Relaxed structures: Si0.03125Ge0.96875/Ge on Si0.375Ge0.625(001)

Each layer is strained to the substrate's lattice, and an alloy is one quasirandom cell.

Bulk Si0.03125Ge0.96875, strained in its (001) plane (Si0.03125Ge0.96875), relaxed in r2SCAN+rVV10:
{"group": "P-4m2", "cell": {"a": 7.874, "c": 11.398}, "sites": [["Ge", "1b", 0.5, 0.5, 0], ["Ge", "1c", 0.5, 0.5, 0.5], ["Ge", "1d", 0, 0, 0.5], ["Ge", "2g", 0, 0.5, 0.4999], ["Ge", "2g", 0, 0.5, 0], ["Ge", "4j", 0, 0.2465, 0.877], ["Ge", "4j", 0, 0.25, 0.3749], ["Ge", "4k", 0.2494, 0.5, 0.6255], ["Ge", "4k", 0.25, 0.5, 0.1251], ["Ge", "8l", 0.2493, 0.2495, 0.7506], ["Si", "1a", 0, 0, 0]]}

A superlattice of the two layers (94 Ge and 2 Si atoms), relaxed in r2SCAN:
96
Lattice="7.8743 0 0 0 7.8743 0 0 0 34.2351" pbc="T T T"
Si 0 0 0.703
Ge 3.937 0 0.706
Ge 0 3.937 0.706
Ge 3.937 3.937 0.705
Ge 1.939 0 2.105
Ge 5.935 0 2.105
Ge 1.968 3.937 2.132
Ge 5.906 3.937 2.132
Ge 1.965 1.963 3.55
Ge 5.91 1.963 3.55
Ge 1.965 5.912 3.55
Ge 5.91 5.912 3.55
Ge 0 1.968 4.981
Ge 3.937 1.964 4.976
Ge 0 5.906 4.981
Ge 3.937 5.91 4.976
Ge 0 0 6.408
Ge 3.937 0 6.408
Ge 0 3.937 6.407
Ge 3.937 3.937 6.408
Ge 1.969 0 7.834
Ge 5.906 0 7.834
Ge 1.964 3.937 7.839
Ge 5.91 3.937 7.839
Ge 1.964 1.965 9.265
Ge 5.91 1.965 9.265
Ge 1.964 5.909 9.265
Ge 5.91 5.909 9.265
Ge 0 1.942 10.707
Ge 3.937 1.969 10.685
Ge 0 5.933 10.707
Ge 3.937 5.906 10.685
Si 0 0 12.107
Ge 3.937 0 12.11
Ge 0 3.937 12.11
Ge 3.937 3.937 12.112
Ge 1.94 0 13.51
Ge 5.935 0 13.51
Ge 1.967 3.937 13.538
Ge 5.907 3.937 13.538
Ge 1.963 1.962 14.954
Ge 5.911 1.962 14.954
Ge 1.963 5.913 14.954
Ge 5.911 5.913 14.954
Ge 0 1.968 16.389
Ge 3.937 1.961 16.378
Ge 0 5.907 16.389
Ge 3.937 5.913 16.378
Ge 0 0 17.817
Ge 3.937 0 17.815
Ge 0 3.937 17.815
Ge 3.937 3.937 17.803
Ge 1.969 0 19.244
Ge 5.905 0 19.244
Ge 1.971 3.937 19.239
Ge 5.903 3.937 19.239
Ge 1.97 1.969 20.67
Ge 5.905 1.969 20.67
Ge 1.97 5.905 20.67
Ge 5.905 5.905 20.67
Ge 0 1.969 22.098
Ge 3.937 1.969 22.1
Ge 0 5.905 22.098
Ge 3.937 5.905 22.1
Ge 0 0 23.527
Ge 3.937 0 23.527
Ge 0 3.937 23.527
Ge 3.937 3.937 23.528
Ge 1.969 0 24.956
Ge 5.906 0 24.956
Ge 1.969 3.937 24.955
Ge 5.906 3.937 24.955
Ge 1.969 1.969 26.384
Ge 5.905 1.969 26.384
Ge 1.969 5.905 26.384
Ge 5.905 5.905 26.384
Ge 0 1.969 27.81
Ge 3.937 1.97 27.813
Ge 0 5.905 27.81
Ge 3.937 5.904 27.813
Ge 0 0 29.237
Ge 3.937 0 29.239
Ge 0 3.937 29.239
Ge 3.937 3.937 29.246
Ge 1.967 0 30.665
Ge 5.907 0 30.665
Ge 1.964 3.937 30.672
Ge 5.91 3.937 30.672
Ge 1.963 1.964 32.097
Ge 5.911 1.964 32.097
Ge 1.963 5.91 32.097
Ge 5.911 5.91 32.097
Ge 0 1.943 33.537
Ge 3.937 1.967 33.515
Ge 0 5.931 33.537
Ge 3.937 5.907 33.515
